Relaxed structures: P63/mmc Co(0001) on Fm-3m Th(111)

9 cells of Co(0001) on 4 of Th(111), with [2-1-10] along [10-1]; the film is strained by −4.0% and −4.0% in the plane and +4.4% along its normal. The learned potential PET-MAD placed the film on the substrate, for up to three pairs of terminations. DFT then relaxed up to 6 Å on each side of the interface, with the rest of the substrate held and the rest of the film rigid, and the same atoms of each slab alone.

The interface (Co54Th16), relaxed in r2SCAN+rVV10:
70
Lattice="7.102 0 0 -3.551 6.1505 0 0 0 34.56" pbc="T T F"
Th 0 0.036 6.667
Th 3.551 0.036 6.667
Th -1.775 3.111 6.667
Th 1.776 3.111 6.667
Th 1.775 1.033 9.419
Th 5.326 1.033 9.419
Th 0 4.108 9.419
Th 3.551 4.108 9.419
Th 0.03 1.945 12.287
Th 3.587 1.955 12.28
Th -1.729 5.034 12.29
Th 1.808 5.029 12.28
Th 1.779 2.896 15.139
Th 5.362 2.927 15.203
Th 0.053 6.01 15.19
Th 3.598 5.979 15.199
Co 1.554 1.281 17.578
Co 3.915 1.315 17.615
Co 6.269 1.3 17.558
Co 0.346 3.368 17.586
Co 2.764 3.37 17.633
Co 1.555 5.394 17.612
Co -0.851 5.382 17.663
Co 5.088 3.362 17.785
Co 3.921 5.387 17.763
Co 0.364 1.981 19.622
Co 2.724 1.98 19.638
Co 1.544 4.025 19.635
Co 0.362 6.08 19.643
Co 5.102 1.965 19.678
Co -0.805 4.03 19.701
Co -1.999 6.096 19.695
Co 2.72 6.092 19.669
Co 3.901 4.027 19.751
Co 3.909 1.294 21.744
Co 1.543 5.394 21.741
Co 1.543 1.3 21.758
Co 6.282 1.297 21.763
Co 0.364 3.342 21.757
Co 2.722 3.342 21.771
Co 5.098 3.343 21.773
Co -0.821 5.397 21.768
Co 3.912 5.4 21.771
Co 0.362 1.978 23.779
Co 2.729 1.978 23.779
Co 5.097 1.978 23.779
Co -0.822 4.028 23.779
Co 1.545 4.028 23.779
Co 3.913 4.028 23.779
Co -2.005 6.078 23.779
Co 0.362 6.078 23.779
Co 2.729 6.078 23.779
Co 1.546 1.295 25.869
Co 3.913 1.295 25.869
Co 6.28 1.295 25.869
Co 0.362 3.345 25.869
Co 2.729 3.345 25.869
Co 5.097 3.345 25.869
Co -0.822 5.395 25.869
Co 1.546 5.395 25.869
Co 3.913 5.395 25.869
Co 0.362 1.978 27.959
Co 2.729 1.978 27.959
Co 5.097 1.978 27.959
Co -0.822 4.028 27.959
Co 1.545 4.028 27.959
Co 3.913 4.028 27.959
Co -2.005 6.078 27.959
Co 0.362 6.078 27.959
Co 2.729 6.078 27.959

The slab of Fm-3m Th(111) alone (Th16), relaxed in r2SCAN+rVV10:
16
Lattice="7.102 0 0 -3.551 6.1505 0 0 0 21.6" pbc="T T F"
Th 0 0.036 6.576
Th 3.551 0.036 6.576
Th -1.775 3.111 6.576
Th 1.776 3.111 6.576
Th 1.775 1.033 9.327
Th 5.326 1.033 9.327
Th 0 4.108 9.327
Th 3.551 4.108 9.327
Th 0.009 2.112 12.193
Th 3.561 2.107 12.192
Th -1.768 5.186 12.194
Th 1.786 5.184 12.193
Th 0.105 0.085 15.031
Th 3.659 0.078 15.031
Th -1.669 3.158 15.031
Th 1.888 3.156 15.031

The strained slab of P63/mmc Co(0001) alone (Co54), relaxed in r2SCAN+rVV10:
54
Lattice="7.102 0 0 -3.551 6.1505 0 0 0 24" pbc="T T F"
Co 1.551 1.288 6.938
Co 3.918 1.288 6.938
Co 6.285 1.288 6.938
Co 0.367 3.339 6.938
Co 2.734 3.339 6.938
Co 5.102 3.339 6.938
Co -0.817 5.389 6.938
Co 1.551 5.389 6.938
Co 3.918 5.389 6.938
Co 0.367 1.972 8.922
Co 2.735 1.972 8.922
Co 5.102 1.972 8.922
Co -0.816 4.022 8.922
Co 1.551 4.022 8.922
Co 3.918 4.022 8.922
Co -2 6.072 8.922
Co 0.367 6.072 8.922
Co 2.735 6.072 8.922
Co 1.552 1.288 11.021
Co 3.919 1.288 11.021
Co 6.286 1.288 11.021
Co 0.368 3.338 11.021
Co 2.735 3.338 11.021
Co 5.103 3.338 11.021
Co -0.816 5.388 11.021
Co 1.552 5.388 11.021
Co 3.919 5.388 11.021
Co 0.371 1.969 13.045
Co 2.738 1.969 13.045
Co 5.106 1.969 13.045
Co -0.813 4.02 13.045
Co 1.555 4.02 13.045
Co 3.922 4.02 13.045
Co -1.996 6.07 13.045
Co 0.371 6.07 13.045
Co 2.738 6.07 13.045
Co 1.554 1.286 15.134
Co 3.922 1.286 15.134
Co 6.289 1.286 15.134
Co 0.371 3.336 15.134
Co 2.738 3.336 15.134
Co 5.106 3.336 15.134
Co -0.813 5.386 15.134
Co 1.554 5.386 15.134
Co 3.922 5.386 15.134
Co 0.371 1.969 17.224
Co 2.738 1.969 17.224
Co 5.106 1.969 17.224
Co -0.813 4.02 17.224
Co 1.555 4.02 17.224
Co 3.922 4.02 17.224
Co -1.996 6.07 17.224
Co 0.371 6.07 17.224
Co 2.738 6.07 17.224
